Relaxed point defects in Zr2TaC2 (C2/c)

Each is one defect in a periodic cell, named by the atoms that it adds and removes. Nearby atoms may have rearranged, and its site needn't be the most stable one. Unless it was free, the lattice is the bulk crystal's, which may come from another functional.

One Zr vacancy (C24Ta12Zr23), relaxed in r2SCAN:
59
Lattice="-6.6764 -4.9757 -5.3194 -13.3529 0 -10.6388 3.4137 0 -10.6266" pbc="T T T"
C -13.385 -4.166 -23.941
Ta -15.086 -4.409 -22.591
Zr -12.311 -2.552 -22.64
C -16.852 -4.177 -21.296
C -11.263 -4.136 -21.269
Zr -13.161 -4.213 -19.945
Zr -10.366 -2.355 -19.937
C -15.036 -4.175 -18.622
C -9.469 -4.136 -18.605
C -9.259 -0.839 -18.55
Ta -16.789 -4.377 -17.3
Ta -11.218 -4.381 -17.272
Ta -5.645 -4.409 -17.283
Zr -13.998 -2.53 -17.287
Zr -5.623 -0.767 -17.274
Zr -11.212 -0.724 -17.335
Zr -8.421 -2.552 -17.234
C -12.972 -4.176 -15.955
C -18.516 -4.133 -15.997
C -7.347 -4.166 -15.933
C -7.508 -0.827 -15.93
Zr -14.874 -4.228 -14.632
Zr -9.271 -4.228 -14.616
Zr -6.426 -2.451 -14.626
Zr -12.073 -2.449 -14.624
Ta -9.279 -0.597 -14.621
Ta -3.689 -0.536 -14.618
C -11.174 -4.176 -13.293
C -5.629 -4.133 -13.25
C -11.043 -0.798 -13.293
C -5.423 -0.813 -13.303
Ta -12.927 -4.381 -11.975
Zr -10.147 -2.53 -11.96
Zr -4.492 -2.541 -12.017
Zr -7.338 -0.771 -11.958
Zr -1.756 -0.767 -11.961
Ta -7.356 -4.377 -11.947
Zr -12.933 -0.724 -11.912
C 1.881 -0.839 -10.685
C -9.109 -4.175 -10.626
C -9.24 -0.804 -10.634
C -3.643 -0.821 -10.632
Zr -10.984 -4.213 -9.302
Zr -5.396 -4.215 -9.304
Zr -8.206 -2.448 -9.298
Zr -2.586 -2.448 -9.31
Ta -11.046 -0.562 -9.328
Ta -5.396 -0.6 -9.304
Ta 0.253 -0.562 -9.28
C -7.293 -4.177 -7.951
C -7.149 -0.821 -7.977
C -1.553 -0.804 -7.974
Zr -3.455 -0.771 -6.65
Zr -6.301 -2.541 -6.592
C -5.37 -0.813 -5.305
C 0.25 -0.798 -5.316
Zr -4.366 -2.451 -3.983
Ta -1.513 -0.597 -3.988
C -3.285 -0.827 -2.679

One Ta vacancy (C24Ta11Zr24), relaxed in r2SCAN:
59
Lattice="-6.6764 -4.9757 -5.3194 -13.3529 0 -10.6388 3.4137 0 -10.6266" pbc="T T T"
C -13.345 -4.162 -23.926
Ta -15.111 -4.346 -22.617
Zr -12.375 -2.484 -22.61
C -11.304 -4.071 -21.402
C -16.852 -4.174 -21.27
Zr -13.082 -4.249 -19.918
Zr -10.366 -2.54 -19.937
C -15.034 -4.185 -18.616
C -9.326 -0.808 -18.61
C -9.428 -4.071 -18.472
Ta -11.218 -4.422 -17.354
Ta -16.801 -4.388 -17.294
Ta -5.621 -4.346 -17.257
Zr -13.998 -2.547 -17.288
Zr -8.357 -2.484 -17.264
Zr -11.221 -0.767 -17.28
Zr -5.616 -0.714 -17.268
C -18.577 -4.174 -15.959
C -12.97 -4.179 -15.953
C -7.387 -4.162 -15.948
C -7.493 -0.789 -15.938
Zr -3.689 -4.256 -14.618
Zr -14.868 -4.214 -14.631
Zr -9.278 -4.214 -14.617
Zr -12.073 -2.454 -14.624
Zr -6.486 -2.456 -14.591
Ta -9.262 -0.593 -14.632
C -11.176 -4.179 -13.294
C -5.568 -4.174 -13.288
C -5.488 -0.864 -13.252
C -11.033 -0.817 -13.303
Ta -7.345 -4.388 -11.953
Zr -10.148 -2.547 -11.96
Zr -12.925 -0.767 -11.967
Zr -1.763 -0.714 -11.967
Ta -12.927 -4.422 -11.894
Zr -4.572 -2.536 -11.943
Zr -7.367 -0.789 -11.938
C -3.643 -0.807 -10.651
C -9.112 -4.185 -10.631
C -9.238 -0.81 -10.625
C 1.947 -0.808 -10.625
Zr -11.063 -4.249 -9.33
Zr -5.396 -4.22 -9.304
Zr -8.212 -2.448 -9.295
Zr -2.58 -2.448 -9.314
Ta -10.984 -0.594 -9.31
Ta -5.396 -0.588 -9.304
Ta 0.191 -0.594 -9.299
C -7.293 -4.174 -7.978
C -7.15 -0.807 -7.958
C -1.554 -0.81 -7.984
Zr -6.22 -2.536 -6.665
Zr -3.425 -0.789 -6.671
C -5.305 -0.864 -5.357
C 0.24 -0.817 -5.305
Zr -4.306 -2.456 -4.018
Ta -1.531 -0.593 -3.977
C -3.299 -0.789 -2.67

One C vacancy (C23Ta12Zr24), relaxed in r2SCAN:
59
Lattice="-6.6764 -4.9757 -5.3194 -13.3529 0 -10.6388 3.4137 0 -10.6266" pbc="T T T"
C -13.344 -4.171 -23.928
Ta -15.097 -4.384 -22.595
Zr -12.293 -2.531 -22.592
C -16.856 -4.18 -21.272
C -11.256 -4.178 -21.267
Zr -10.346 -2.451 -19.951
Zr -13.159 -4.214 -19.947
C -15.05 -4.172 -18.608
C -9.457 -4.172 -18.607
C -9.324 -0.804 -18.607
Ta -16.813 -4.367 -17.283
Ta -11.209 -4.381 -17.274
Ta -5.639 -4.387 -17.283
Zr -14.007 -2.537 -17.28
Zr -8.42 -2.536 -17.287
Zr -11.221 -0.772 -17.281
Zr -5.612 -0.758 -17.274
C -12.976 -4.175 -15.962
C -18.557 -4.127 -15.958
C -7.381 -4.173 -15.944
C -7.52 -0.817 -15.95
Zr -14.852 -4.231 -14.617
Zr -9.285 -4.222 -14.627
Zr -3.677 -4.197 -14.617
Zr -12.08 -2.451 -14.611
Zr -6.494 -2.454 -14.623
Ta -9.279 -0.601 -14.62
Ta -3.708 -0.593 -14.604
C -11.172 -4.179 -13.279
C -5.581 -4.17 -13.288
C -11.033 -0.802 -13.296
C -5.412 -0.802 -13.317
Ta -7.336 -4.381 -11.96
Ta -12.969 -4.27 -12.027
Zr -10.149 -2.537 -11.957
Zr -4.542 -2.538 -11.95
Zr -12.919 -0.769 -11.955
Zr -7.331 -0.767 -11.969
Zr -1.749 -0.769 -11.978
C -9.102 -4.178 -10.64
C -9.224 -0.796 -10.64
C -3.638 -0.815 -10.629
C 1.945 -0.796 -10.62
Zr -10.973 -4.151 -9.289
Zr -5.399 -4.219 -9.303
Zr -2.596 -2.455 -9.311
Zr -8.2 -2.445 -9.308
Ta -10.99 -0.615 -9.318
Ta -5.396 -0.601 -9.289
Ta 0.193 -0.6 -9.295
C -7.287 -4.163 -7.976
C -7.146 -0.825 -7.98
C -1.579 -0.807 -7.968
Zr -6.285 -2.555 -6.662
Zr -3.429 -0.765 -6.669
C 0.237 -0.811 -5.308
Ta -1.526 -0.585 -3.992
Zr -4.27 -2.492 -3.931
C -3.264 -0.827 -2.661
